Relaxed structures: I4/m Ti5Se4(110) on Pm-3m YPd3(110)

5 cells of Ti5Se4(110) on 5 of YPd3(110), with [1-1-1] along [1-11]; the film is strained by +1.0% and −1.9% in the plane and +0.4% along its normal. The learned potential PET-MAD placed the film on the substrate, for up to three pairs of terminations. DFT then relaxed up to 6 Å on each side of the interface, with the rest of the substrate held and the rest of the film rigid, and the same atoms of each slab alone.

The interface (60 Pd, 40 Se, 50 Ti and 20 Y atoms), relaxed in r2SCAN+rVV10:
170
Lattice="4.083 5.7742 0 -12.2489 11.5484 0 0 0 38.4" pbc="T T F"
Y 0.001 0.006 7.629
Y -4.082 5.781 7.629
Y 0.001 5.781 7.629
Y -8.165 11.555 7.629
Y -4.082 11.555 7.629
Pd 0.001 2.888 7.686
Pd -8.165 8.662 7.686
Pd -4.082 8.662 7.686
Pd 0.001 8.663 7.686
Pd -8.165 14.437 7.686
Pd -2.04 4.348 8.944
Pd 2.043 4.348 8.944
Pd -6.124 7.204 8.944
Pd -2.042 7.204 8.944
Pd 2.042 7.204 8.944
Pd -10.206 10.122 8.944
Pd -6.123 10.122 8.944
Pd -2.04 10.122 8.944
Pd -10.207 12.978 8.944
Pd -6.124 12.978 8.944
Pd 0.002 0.005 10.408
Pd -4.082 5.779 10.408
Pd 0.001 5.779 10.408
Pd -8.164 11.553 10.408
Pd -4.082 11.553 10.408
Y -0.002 2.89 10.465
Y -8.168 8.664 10.465
Y -4.085 8.664 10.465
Y -0.002 8.664 10.465
Y -8.168 14.438 10.465
Pd -2.042 4.334 11.885
Pd 2.041 4.334 11.885
Pd -6.124 7.217 11.886
Pd -2.041 7.217 11.886
Pd 2.042 7.217 11.886
Pd -10.208 10.108 11.885
Pd -6.125 10.108 11.885
Pd -2.042 10.108 11.885
Pd -10.207 12.991 11.886
Pd -6.124 12.991 11.886
Y -0.002 0.008 13.321
Pd 0.012 2.887 13.33
Y -4.078 5.788 13.311
Y 0.008 5.795 13.292
Pd -8.193 8.664 13.328
Pd -4.084 8.669 13.342
Pd 0.005 8.676 13.321
Y -8.18 11.545 13.332
Y -4.105 11.538 13.33
Pd -8.175 14.432 13.333
Pd -1.996 4.34 14.703
Pd 2.036 4.31 14.722
Pd -6.147 7.255 14.682
Pd -2.048 10.125 14.74
Pd 2.049 7.231 14.77
Pd -2.016 7.265 14.773
Pd -10.239 10.095 14.758
Pd -6.169 10.095 14.809
Pd -10.226 12.979 14.8
Pd -6.164 12.979 14.762
Y -0.009 2.851 16.202
Pd -4.021 5.833 16.159
Pd 0.041 5.841 16.175
Pd 4.032 5.79 16.226
Y -8.245 8.634 16.184
Y -4.106 8.693 16.226
Y 0.069 8.745 16.158
Pd -8.217 11.531 16.226
Pd -4.173 11.521 16.208
Y -8.167 14.399 16.199
Pd -1.956 4.535 17.394
Pd 1.998 4.472 17.448
Pd -6.117 7.01 17.355
Pd -2.004 10.116 17.462
Pd -10.306 10.32 17.541
Pd -1.861 7.267 17.578
Pd -6.143 12.803 17.586
Pd 1.99 7.167 17.655
Pd -6.323 9.983 17.665
Pd -10.205 13.033 17.693
Ti 0.018 5.617 19.145
Ti -8.635 15.964 19.394
Se 1.073 3.223 19.476
Ti -3.25 6.672 19.537
Ti -9.598 9.063 19.531
Se -7.851 13.561 19.503
Se -5.47 5.383 19.644
Ti -6.338 7.871 19.565
Se -4.538 12.42 19.578
Se -2.258 4.243 19.718
Se 2.378 6.641 20.186
Se -0.916 7.766 20.244
Se -7.338 10.145 20.25
Se -4.132 8.943 20.325
Se -10.616 11.324 20.283
Ti -0.761 3.038 21.347
Ti -6.485 12.306 21.34
Ti -9.758 13.508 21.294
Ti -4.113 4.14 21.428
Ti -3.252 11.121 21.398
Ti 1.637 4.554 21.685
Ti -7.341 14.974 21.725
Ti -1.639 5.695 21.764
Ti -4.92 6.835 21.819
Ti -8.179 8.045 21.783
Ti -0.075 0.261 22.141
Ti 0.751 7.128 22.127
Ti -2.508 8.297 22.197
Ti -5.791 9.502 22.214
Ti -9.025 10.664 22.182
Se 0.867 2.446 23.236
Se -8.142 12.855 23.216
Se -2.417 3.567 23.27
Se -1.64 10.499 23.32
Se -4.895 11.692 23.274
Ti -0.156 4.687 23.97
Ti -3.447 5.844 23.99
Se 2.125 5.906 23.974
Ti -6.708 7.025 23.982
Se -1.139 7.049 24.009
Se -4.404 8.234 24.029
Se -7.677 9.41 24.024
Se -10.936 10.57 23.996
Ti -5.892 13.964 23.967
Ti -9.123 15.099 23.968
Se -0.514 3.769 26.347
Se -3.78 4.923 26.347
Se -2.963 11.852 26.347
Se -6.23 13.007 26.347
Se -9.496 14.162 26.347
Ti 1.78 4.991 26.393
Ti -1.486 6.146 26.393
Ti -4.753 7.301 26.393
Ti -8.019 8.455 26.393
Ti -7.203 15.384 26.393
Se -0.034 0.343 27.13
Se 0.782 7.272 27.13
Se -2.484 8.427 27.13
Se -5.751 9.582 27.13
Se -9.017 10.736 27.13
Ti 0.863 2.522 28.161
Ti -2.403 3.677 28.161
Ti -1.586 10.606 28.161
Ti -4.853 11.761 28.161
Ti -8.119 12.916 28.161
Ti -0.001 5.159 28.568
Ti -3.267 6.314 28.568
Ti -6.533 7.469 28.568
Ti -5.717 14.398 28.568
Ti -8.983 15.553 28.568
Ti 2.412 6.668 29.065
Ti -0.855 7.823 29.065
Ti -4.121 8.978 29.065
Ti -7.388 10.133 29.065
Ti -10.654 11.287 29.065
Se -0.779 3.052 30.1
Se -4.045 4.207 30.1
Se -3.229 11.136 30.1
Se -6.495 12.29 30.1
Se -9.761 13.445 30.1
Ti 1.485 4.191 30.552
Ti -1.781 5.346 30.552
Ti -5.047 6.501 30.552
Ti -4.231 13.43 30.552
Ti -7.497 14.585 30.552
Se 3.765 5.365 30.848
Se 0.499 6.52 30.848
Se -2.768 7.675 30.848
Se -6.034 8.83 30.848
Se -9.3 9.985 30.848

The strained slab of I4/m Ti5Se4(110) alone (40 Se and 50 Ti atoms), relaxed in r2SCAN+rVV10:
90
Lattice="4.083 5.7742 0 -12.2489 11.5484 0 0 0 25.6" pbc="T T F"
Se 1.098 3.242 7.133
Se -2.169 4.397 7.134
Se -5.435 5.552 7.134
Se -4.618 12.481 7.134
Se -7.885 13.636 7.134
Ti 0.119 5.571 7.408
Ti -3.149 6.726 7.408
Ti -6.414 7.881 7.408
Ti -5.597 14.809 7.408
Ti -8.865 15.965 7.408
Se 2.381 6.701 7.871
Se -0.885 7.855 7.871
Se -4.152 9.011 7.871
Se -7.418 10.165 7.871
Se -10.685 11.32 7.87
Ti -0.819 3.074 8.92
Ti -4.085 4.228 8.92
Ti -3.268 11.157 8.92
Ti -6.534 12.312 8.92
Ti -9.801 13.467 8.919
Ti 1.608 4.596 9.401
Ti -1.658 5.751 9.401
Ti -4.924 6.905 9.401
Ti -8.19 8.06 9.401
Ti -7.373 14.989 9.401
Ti -0.072 0.314 9.807
Ti 0.744 7.244 9.807
Ti -2.522 8.399 9.807
Ti -5.788 9.553 9.807
Ti -9.055 10.708 9.807
Se 0.82 2.48 10.842
Se -2.447 3.635 10.842
Se -1.63 10.564 10.842
Se -4.896 11.719 10.842
Se -8.163 12.874 10.842
Ti -0.179 4.747 11.574
Ti -3.446 5.902 11.574
Se 2.113 5.972 11.633
Ti -6.712 7.057 11.573
Se -1.153 7.127 11.633
Se -4.42 8.282 11.633
Se -7.686 9.437 11.633
Se -10.952 10.591 11.633
Ti -5.895 13.986 11.574
Ti -9.162 15.141 11.573
Se -0.536 3.791 13.952
Se -3.803 4.946 13.952
Ti 1.757 5.013 13.998
Ti -1.509 6.168 13.998
Ti -4.775 7.323 13.998
Ti -8.042 8.478 13.998
Se -2.986 11.875 13.952
Se -6.252 13.03 13.952
Se -9.519 14.185 13.952
Ti -7.225 15.407 13.998
Se -0.057 0.365 14.735
Se 0.759 7.294 14.735
Se -2.507 8.449 14.735
Se -5.773 9.604 14.735
Se -9.04 10.759 14.735
Ti 0.841 2.545 15.765
Ti -2.426 3.7 15.765
Ti -1.609 10.629 15.765
Ti -4.876 11.784 15.765
Ti -8.142 12.938 15.765
Ti -0.023 5.182 16.173
Ti -3.29 6.337 16.173
Ti -6.556 7.491 16.173
Ti -5.74 14.42 16.173
Ti -9.006 15.575 16.173
Ti 2.389 6.691 16.67
Ti -0.878 7.846 16.67
Ti -4.144 9 16.67
Ti -7.41 10.155 16.67
Ti -10.677 11.31 16.67
Se -0.801 3.074 17.705
Se -4.068 4.229 17.705
Se -3.251 11.158 17.705
Se -6.518 12.313 17.705
Se -9.784 13.468 17.705
Ti 1.463 4.214 18.157
Ti -1.804 5.368 18.157
Ti -5.07 6.523 18.157
Ti -4.253 13.452 18.157
Ti -7.52 14.607 18.157
Se 3.743 5.388 18.452
Se 0.476 6.543 18.452
Se -2.79 7.697 18.452
Se -6.057 8.852 18.452
Se -9.323 10.007 18.452

The interface (60 Pd, 40 Se, 50 Ti and 20 Y atoms), relaxed in r2SCAN+rVV10:
170
Lattice="4.083 5.7742 0 -12.2489 11.5484 0 0 0 38.4" pbc="T T F"
Pd -6.125 6.857 7.229
Pd -2.042 6.857 7.229
Pd 2.041 6.858 7.229
Pd -10.208 12.632 7.229
Pd -6.125 12.632 7.229
Y 0.001 2.859 8.326
Y -8.165 8.633 8.326
Y -4.082 8.633 8.326
Y 0.001 8.633 8.326
Y -8.165 14.407 8.326
Pd -4.082 5.712 8.563
Pd 0.001 5.712 8.563
Pd -8.165 11.486 8.563
Pd -4.082 11.486 8.563
Pd -8.165 17.26 8.563
Pd -2.042 4.304 9.828
Pd 2.041 4.304 9.828
Pd -10.208 10.078 9.828
Pd -6.125 10.078 9.828
Pd -2.042 10.078 9.828
Pd -6.124 7.245 9.896
Pd -2.041 7.245 9.896
Pd 2.042 7.245 9.896
Pd -10.207 13.019 9.896
Pd -6.124 13.019 9.896
Y 0 0.005 11.332
Pd 0 2.91 11.266
Y -4.083 5.779 11.332
Y 0 5.779 11.332
Pd -8.166 8.684 11.266
Pd -4.083 8.684 11.266
Pd 0 8.684 11.266
Y -8.165 11.553 11.332
Y -4.083 11.553 11.332
Pd -8.166 14.459 11.266
Pd -2.042 4.331 12.741
Pd 2.042 4.331 12.741
Pd -6.125 7.218 12.741
Pd -2.042 7.218 12.741
Pd 2.042 7.218 12.741
Pd -10.207 10.105 12.741
Pd -6.125 10.105 12.741
Pd -2.042 10.105 12.741
Pd -10.207 12.992 12.741
Pd -6.125 12.992 12.741
Y 0.004 2.882 14.122
Y -8.191 8.654 14.123
Y 0.003 8.682 14.148
Y -8.15 14.433 14.121
Pd -4.109 5.796 14.206
Pd 0.008 5.768 14.165
Pd -12.207 11.545 14.209
Y -4.104 8.659 14.272
Pd -4.117 11.507 14.258
Pd -8.188 11.575 14.25
Pd -2.018 7.193 15.522
Pd -2.083 4.392 15.597
Pd 2.048 4.359 15.591
Pd -6.225 7.125 15.575
Pd 2.042 7.213 15.57
Pd -6.193 10.167 15.589
Pd -10.14 10.135 15.67
Pd -2.049 10.143 15.652
Pd -6.102 12.944 15.68
Pd -10.162 13.02 15.72
Pd -0.076 2.903 16.887
Pd -8.091 14.506 16.923
Y 0 0.04 17.019
Y 0.003 5.857 16.976
Pd -8.149 8.624 17.035
Pd -0.03 8.755 17.015
Y -4.096 5.906 17.076
Y -4.132 11.336 17.213
Y -8.173 11.516 17.2
Pd -5.606 8.513 17.714
Pd -2.802 8.453 17.681
Pd 2.034 3.675 18.223
Pd -1.936 4.384 18.315
Pd 2.025 7.444 18.328
Pd -6.184 13.451 18.306
Ti -8.405 8.703 19.721
Se -9.55 11.035 19.845
Ti -7.803 15.473 19.802
Se -0.415 0.605 19.944
Ti -2.142 6.494 19.91
Se -6.149 10.045 19.907
Ti 1.264 5.229 20.014
Ti -5.156 7.618 19.982
Se 0.162 7.619 19.982
Se -2.926 8.947 20.058
Se -3.394 12.296 20.648
Se -1.043 4.179 20.716
Se -4.28 5.334 20.678
Se -6.67 13.36 20.719
Se -10.013 14.469 20.707
Ti -1.916 1.973 21.69
Ti -7.611 11.208 21.724
Ti -1.067 8.961 21.798
Ti -4.32 10.137 21.778
Ti -10.854 12.325 21.756
Ti 3.049 5.061 22.128
Ti -6.711 8.617 22.133
Ti -9.988 9.71 22.114
Ti -0.253 6.259 22.182
Ti -3.479 7.447 22.186
Ti 0.639 3.607 22.595
Ti -2.635 4.787 22.607
Ti -5.883 5.979 22.597
Ti -5.018 12.899 22.581
Ti -8.315 13.997 22.579
Se -0.273 1.425 23.611
Se -9.226 11.823 23.648
Se 0.588 8.363 23.654
Se -2.691 9.566 23.698
Se -5.966 10.719 23.662
Ti -7.425 16.499 24.349
Se 2.543 3.716 24.405
Se -0.727 4.879 24.421
Se -3.989 6.058 24.419
Ti 1.568 6.093 24.369
Se -7.235 7.232 24.401
Ti -1.695 7.268 24.366
Ti -4.947 8.445 24.373
Ti -8.214 9.582 24.368
Se -6.426 14.144 24.399
Se 1.924 7.054 26.743
Se -1.343 8.209 26.743
Se -4.609 9.364 26.743
Se -7.876 10.519 26.743
Se -11.142 11.673 26.743
Ti 2.896 4.677 26.788
Ti -0.37 5.832 26.788
Ti -3.636 6.987 26.788
Ti -6.903 8.142 26.788
Ti -6.086 15.071 26.788
Se 0.628 3.551 27.526
Se -2.639 4.706 27.526
Se -5.905 5.861 27.526
Se -5.088 12.79 27.526
Se -8.355 13.944 27.526
Ti -0.27 1.372 28.556
Ti 0.547 8.301 28.556
Ti -2.72 9.455 28.556
Ti -5.986 10.61 28.556
Ti -9.252 11.765 28.556
Ti 1.411 5.664 28.964
Ti -1.856 6.819 28.964
Ti -5.122 7.973 28.964
Ti -8.388 9.128 28.964
Ti -7.572 16.057 28.964
Ti -1.001 4.155 29.461
Ti -4.268 5.309 29.461
Ti -3.451 12.239 29.461
Ti -6.718 13.393 29.461
Ti -9.984 14.548 29.461
Se -1.894 1.997 30.496
Se -1.078 8.926 30.496
Se -4.344 10.081 30.496
Se -7.61 11.236 30.496
Se -10.877 12.39 30.496
Ti 3.191 5.477 30.948
Ti -0.075 6.632 30.948
Ti -3.342 7.787 30.948
Ti -6.608 8.941 30.948
Ti -9.874 10.096 30.948
Se 0.911 4.303 31.243
Se -2.355 5.457 31.243
Se -5.622 6.612 31.243
Se -4.805 13.541 31.243
Se -8.071 14.696 31.243

The interface (60 Pd, 40 Se, 50 Ti and 20 Y atoms), relaxed in r2SCAN+rVV10:
170
Lattice="4.083 5.7742 0 -12.2489 11.5484 0 0 0 38.4" pbc="T T F"
Pd -2.041 4.382 7.486
Pd 2.042 4.382 7.486
Pd -6.122 7.175 7.485
Pd -2.039 7.175 7.485
Pd 2.044 7.175 7.485
Pd -10.207 10.156 7.486
Pd -6.124 10.156 7.486
Pd -2.041 10.156 7.486
Pd -10.205 12.949 7.485
Pd -6.122 12.949 7.485
Y 0.002 2.891 8.741
Y -8.165 8.666 8.741
Y -4.082 8.666 8.741
Y 0.002 8.666 8.741
Y -8.165 14.44 8.741
Pd 0.003 0.005 8.791
Pd -4.08 5.779 8.791
Pd 0.003 5.779 8.791
Pd -8.163 11.553 8.791
Pd -4.08 11.553 8.791
Pd -2.041 4.317 10.245
Pd 2.042 4.317 10.245
Pd -6.124 7.236 10.245
Pd -2.041 7.236 10.245
Pd 2.042 7.236 10.245
Pd -10.207 10.091 10.245
Pd -6.124 10.091 10.245
Pd -2.041 10.091 10.245
Pd -10.207 13.01 10.245
Pd -6.124 13.01 10.245
Y 0.001 0.002 11.62
Y -4.082 5.776 11.62
Y 0.001 5.776 11.62
Y -8.165 11.55 11.62
Y -4.082 11.55 11.62
Pd 0 2.89 11.666
Pd -8.166 8.664 11.666
Pd -4.083 8.664 11.666
Pd 0 8.664 11.666
Pd -8.166 14.439 11.666
Pd -2.061 4.348 13.083
Pd 2.091 4.375 13.094
Pd -6.177 7.177 13.123
Pd -2.079 7.209 13.085
Pd 2.051 7.234 13.081
Pd -10.159 10.137 13.113
Pd -6.143 10.12 13.126
Pd -2.094 10.087 13.109
Pd -10.149 12.995 13.09
Pd -6.101 12.98 13.107
Y 0.083 2.929 14.418
Pd -4.196 5.718 14.546
Pd 0.031 5.813 14.479
Y -4.199 8.626 14.507
Y -0.038 8.64 14.511
Y -8.168 8.668 14.541
Pd -12.167 11.608 14.518
Y -8.072 14.494 14.494
Pd -8.117 11.565 14.609
Pd -4.145 11.508 14.653
Pd -2 4.331 15.877
Pd -2.166 7.089 15.864
Pd 2.126 7.334 15.926
Pd 2.162 4.48 15.973
Pd -2.154 9.978 15.988
Pd -6.128 12.966 16.023
Pd -10.069 13.138 15.966
Pd -6.229 7.136 16.116
Pd -10.132 10.266 16.073
Pd -6.202 10.06 16.225
Y 0.11 5.92 17.17
Y 0.178 0.3 17.293
Pd 0.061 3.065 17.26
Y -4.126 5.369 17.309
Pd -8.084 14.748 17.404
Pd -4.203 8.449 17.452
Pd -8.377 8.677 17.463
Y -4.051 11.355 17.547
Y -8.111 11.742 17.51
Pd -1.48 8.24 18.097
Ti -6.533 8.569 19.157
Ti -6.204 15.336 19.354
Se -5.84 6.161 19.65
Se -5.079 13.062 19.634
Se 0.47 3.781 19.687
Ti -3.436 7.438 19.725
Se -8.475 14.018 19.723
Ti 2.782 4.855 19.768
Se -2.66 4.966 19.776
Ti -0.428 6.212 20.065
Se -7.892 10.63 20.285
Se -11.226 11.778 20.291
Se 1.912 7.212 20.437
Se -4.564 9.664 20.4
Se -1.274 8.557 20.573
Ti -6.993 12.831 21.44
Ti -1.307 3.607 21.53
Ti -3.689 11.837 21.456
Ti -10.361 13.969 21.456
Ti -4.535 4.906 21.572
Ti -8.665 8.616 21.812
Ti -7.85 15.491 21.837
Ti -5.391 7.548 21.864
Ti 1.148 5.111 21.954
Ti -2.15 6.378 21.973
Ti -9.553 11.191 22.229
Ti -0.527 0.834 22.316
Ti -6.288 10.109 22.271
Ti 0.328 7.834 22.399
Ti -3.026 9.036 22.372
Se -8.654 13.4 23.335
Se 0.337 3.017 23.42
Se -2.904 4.233 23.447
Se -2.108 11.21 23.414
Se -5.36 12.302 23.36
Ti 2.606 4.126 24.088
Ti -0.634 5.332 24.113
Ti -3.898 6.522 24.116
Ti -7.185 7.667 24.106
Se -4.909 8.893 24.149
Se -8.193 10 24.098
Se -11.431 11.113 24.103
Ti -6.397 14.533 24.084
Se 1.672 6.523 24.165
Se -1.607 7.745 24.187
Se 2.266 3.243 26.482
Se -1 4.398 26.482
Se -4.266 5.553 26.482
Ti 1.294 5.62 26.528
Ti -1.973 6.775 26.528
Ti -5.239 7.93 26.528
Ti -8.506 9.085 26.528
Se -3.45 12.482 26.482
Se -6.716 13.637 26.482
Ti -7.689 16.014 26.528
Se -0.521 0.972 27.265
Se 0.296 7.901 27.265
Se -2.971 9.056 27.265
Se -6.237 10.211 27.265
Se -9.504 11.366 27.265
Ti 0.377 3.152 28.296
Ti -2.89 4.306 28.296
Ti -2.073 11.235 28.296
Ti -5.339 12.39 28.296
Ti -8.606 13.545 28.296
Ti 2.779 4.634 28.703
Ti -0.487 5.788 28.703
Ti -3.754 6.943 28.703
Ti -7.02 8.098 28.703
Ti -6.203 15.027 28.703
Ti 1.925 7.297 29.2
Ti -1.341 8.452 29.2
Ti -4.608 9.607 29.2
Ti -7.874 10.762 29.2
Ti -11.141 11.917 29.2
Se -1.265 3.681 30.235
Se -4.532 4.836 30.235
Se -3.715 11.765 30.235
Se -6.981 12.92 30.235
Se -10.248 14.075 30.235
Ti 0.999 4.82 30.687
Ti -2.268 5.975 30.687
Ti -5.534 7.13 30.687
Ti -4.717 14.059 30.687
Ti -7.984 15.214 30.687
Se 3.279 5.995 30.983
Se 0.012 7.149 30.983
Se -3.254 8.304 30.983
Se -6.52 9.459 30.983
Se -9.787 10.614 30.983
